Relaxed surfaces of AgCd2GaSe2S2 (Cm)

Miller indices refer to the conventional cell with roughly a = 15.3 Å, b = 4.1 Å, c = 7.3 Å, beta = 116.1°. A slab's termination, or an adsorbate's site, needn't be the most stable one. Unless it was free, the lattice is the bulk crystal's, which may come from another functional.

A (71-1) slab (6 Ag, 12 Cd, 6 Ga, 12 S and 12 Se atoms), relaxed in r2SCAN+rVV10 with the first 21 atoms held:
48
Lattice="8.2788 0 0 -1.4945 12.6966 0 0 0 26.5821" pbc="T T F"
Se 1.967 1.498 11.312
Se 6.282 1.598 11.338
Cd 4.219 0.127 11.51
S 4.493 8.402 11.695
Cd 6.63 12.549 11.7
S 0.035 8.074 11.882
Ag 2.28 8.968 12.825
Ga 6.275 8.757 13.009
Se -0.011 4.489 13.187
Se 4.305 4.589 13.213
Cd 2.242 3.118 13.385
Cd 6.147 2.844 13.575
S 2.515 11.393 13.57
S 6.336 11.065 13.757
Ag 0.302 11.959 14.7
Ga 4.297 11.748 14.884
Se 6.29 7.48 15.062
Se 2.327 7.58 15.088
Cd 0.264 6.109 15.26
S 2.032 1.687 15.445
Cd 4.169 5.835 15.45
S 0.85 2.731 7.729
Ag 0.374 0.539 8.432
Se 2.45 11.356 9.226
Ag 7.173 3.146 9.365
Se 6.847 11.021 9.459
Ga 1.625 3.292 9.681
S 6.632 5.558 9.65
Cd 4.52 10.14 9.979
S 2.067 5.406 10.182
Cd 0.752 9.821 10.288
Ag 4.554 5.88 10.929
Ga -0.027 5.788 11.112
S 5.947 1.285 15.594
Cd 6.6 9.511 16.635
Ga 3.892 2.041 16.683
Se 4.304 10.608 17.018
Se 0.549 10.538 17.102
S 4.29 4.236 17.345
Ag 0.478 2.332 17.369
S 0.343 4.872 17.478
Cd 2.312 8.636 17.494
Ga 2.402 5.367 18.041
Cd 6.235 0.14 18.395
Cd 0.203 12.539 18.644
Se 3.915 1.183 18.911
S 3.079 7.077 19.192
Se 8.124 1.216 19.641

A (111) slab (8 Ag, 16 Cd, 8 Ga, 16 S and 16 Se atoms), relaxed in r2SCAN+rVV10 with the first 24 atoms held:
64
Lattice="8.2788 0 0 -3.7257 15.0712 0 0 0 27.0364" pbc="T T F"
Se 1.989 7.036 11.959
Se 0.126 14.572 11.959
Se 5.951 7.052 12.061
Se 4.089 14.588 12.061
S -0.035 3.813 12.241
S -1.897 11.349 12.241
S 3.786 3.595 12.549
S 1.923 11.131 12.549
Ga 2.004 4.869 13.03
Ga 0.141 12.404 13.03
Ag 5.999 4.665 13.222
Ag 4.136 12.2 13.222
Cd -0.329 1.622 13.518
Cd -2.192 9.157 13.518
Cd 3.576 1.406 13.772
Cd 1.714 8.941 13.772
Se 5.829 1.076 15.118
Se 3.966 8.611 15.118
Se 1.513 1.092 15.221
Se -0.35 8.627 15.221
S 1.943 5.389 15.4
S 0.08 12.924 15.4
S 5.764 5.17 15.709
S 3.901 12.706 15.709
Se 2.043 13.682 7.95
Se 3.488 5.611 8.251
Cd 5.805 4.724 8.457
Cd 0.414 11.839 8.472
Se 0.021 5.215 8.594
Cd 3.76 11.984 8.613
Se -2.023 12.813 8.801
S 1.729 1.934 9.221
S -0.267 9.494 9.179
S 4.278 9.704 9.488
S 6.158 2.407 9.649
Ga 0.008 3.148 9.93
Ag 3.425 3.645 10.046
Ga -2.014 10.687 10.06
Cd 4.103 7.059 10.246
Ag 1.871 10.03 10.337
Cd 2.229 15.067 10.299
Cd -0.253 6.926 10.52
Cd -2.123 14.943 10.558
Ga 2.066 13.96 16.034
Ga 3.939 6.366 16.148
Ag -0.287 6.243 16.526
Ag -2.181 13.861 16.49
Cd 1.693 3.179 16.86
Cd 3.744 10.375 16.924
Cd -0.103 10.697 16.854
Cd 5.42 3.053 17.072
S 1.918 14.474 18.313
Ag 3.077 0.365 18.411
Se -0.55 2.902 18.429
S 3.955 6.851 18.38
Se -2.3 10.315 18.431
Ga 7.61 0.631 18.465
Ga 5.971 7.935 18.498
Ag 1.63 7.855 18.563
Se 3.46 2.868 18.697
Se 1.802 10.547 18.718
Cd 3.564 12.488 18.888
S -0.536 6.77 18.989
S -2.844 14.205 19.047

A (311) slab (5 Ag, 10 Cd, 5 Ga, 10 S and 10 Se atoms), relaxed in r2SCAN+rVV10 with the first 16 atoms held:
40
Lattice="8.2788 0 0 0.1148 9.643 0 0 0 27.6248" pbc="T T F"
Cd 6.745 2.389 11.827
Cd 2.84 2.51 12.137
S 4.588 7.857 12.371
S 0.767 7.962 12.733
Ga 2.549 6.601 12.77
Ag 6.833 6.731 13.019
Se 0.587 2.381 13.517
Se 4.903 2.332 13.608
Cd 4.882 9.509 14.295
Cd 0.977 9.63 14.606
S 2.61 5.333 14.839
Ga 0.572 4.078 15.239
S 7.068 5.439 15.202
Ag 4.855 4.208 15.487
Se 7.003 9.501 15.986
Se 3.04 9.452 16.077
Se 1.036 7.733 7.893
Cd 6.95 8.372 8.325
Se 4.47 7.833 8.419
Cd 0.621 5.958 9.627
Cd 4.892 5.894 10.045
S 2.684 1.033 10.158
S 6.555 0.409 10.34
Ag 1.055 8.834 10.375
Ga 4.526 9.323 10.388
Se 7.008 4.857 10.94
Se 2.649 4.961 11.014
Cd 2.849 6.933 16.939
Cd 7.288 7.228 17.092
S 0.704 2.886 17.277
Ga 6.995 1.619 17.623
S 5.347 3.155 17.796
Ag 3.021 1.783 17.96
Cd 7.298 4.649 18.393
Se 5.045 6.86 18.574
Se 0.922 6.471 18.745
Ag 1.202 9.04 19.422
Ga 5.098 9.094 19.366
S 7.026 0.474 19.597
S 3.204 0.457 20.109

A (20-1) slab (6 Ag, 12 Cd, 6 Ga, 12 S and 12 Se atoms), relaxed in r2SCAN+rVV10 with the first 26 atoms held:
48
Lattice="8.075 0 0 -2.0275 7.8344 0 0 0 33.0919" pbc="T T F"
Se 3.573 3.014 11.728
Se 2.559 6.932 11.728
Cd 4.118 1.066 13.431
Cd 3.105 4.983 13.431
Ag 7.057 3.916 13.612
Ag 6.043 7.833 13.612
S 6.328 1.638 14.49
S 5.314 5.555 14.49
Se 2.186 0.566 15.002
Se 1.172 4.483 15.002
Cd 2.231 2.667 16.469
Cd 1.217 6.584 16.469
Ga 6.101 1.579 16.721
Ga 5.087 5.496 16.721
S 4.51 3.257 17.459
S 3.496 7.174 17.459
Se 0.036 2.099 17.959
Se -0.978 6.016 17.959
Cd 0.582 0.151 19.661
Cd -0.432 4.068 19.661
Ag 3.52 3.001 19.843
Ag 2.507 6.918 19.843
S 2.792 0.722 20.721
S 1.778 4.64 20.721
Se 5.711 3.568 21.232
Se 4.697 7.485 21.232
Se 6.174 1.686 8.135
Ag 3.699 1.818 8.192
Ag 2.446 4.644 8.193
Se 4.934 5.496 8.197
S 1.407 2.384 8.434
S 0.657 6.52 8.528
Cd -1.758 7.764 8.621
Cd 3.159 7.307 9.151
Cd 5.695 3.619 9.907
Ga 1.46 2.428 10.697
Ga 0.42 6.369 10.77
S 0.784 0.191 11.239
S -0.214 4.105 11.269
Cd 6.57 1.713 22.786
Cd 5.673 5.635 22.779
Ga 2.456 0.752 22.938
Ga 1.516 4.446 22.936
S 0.834 2.306 23.668
S 0.01 6.269 23.673
Se 3.548 4.703 24.326
Se 4.328 1.513 24.359
Cd 2.655 6.949 24.678
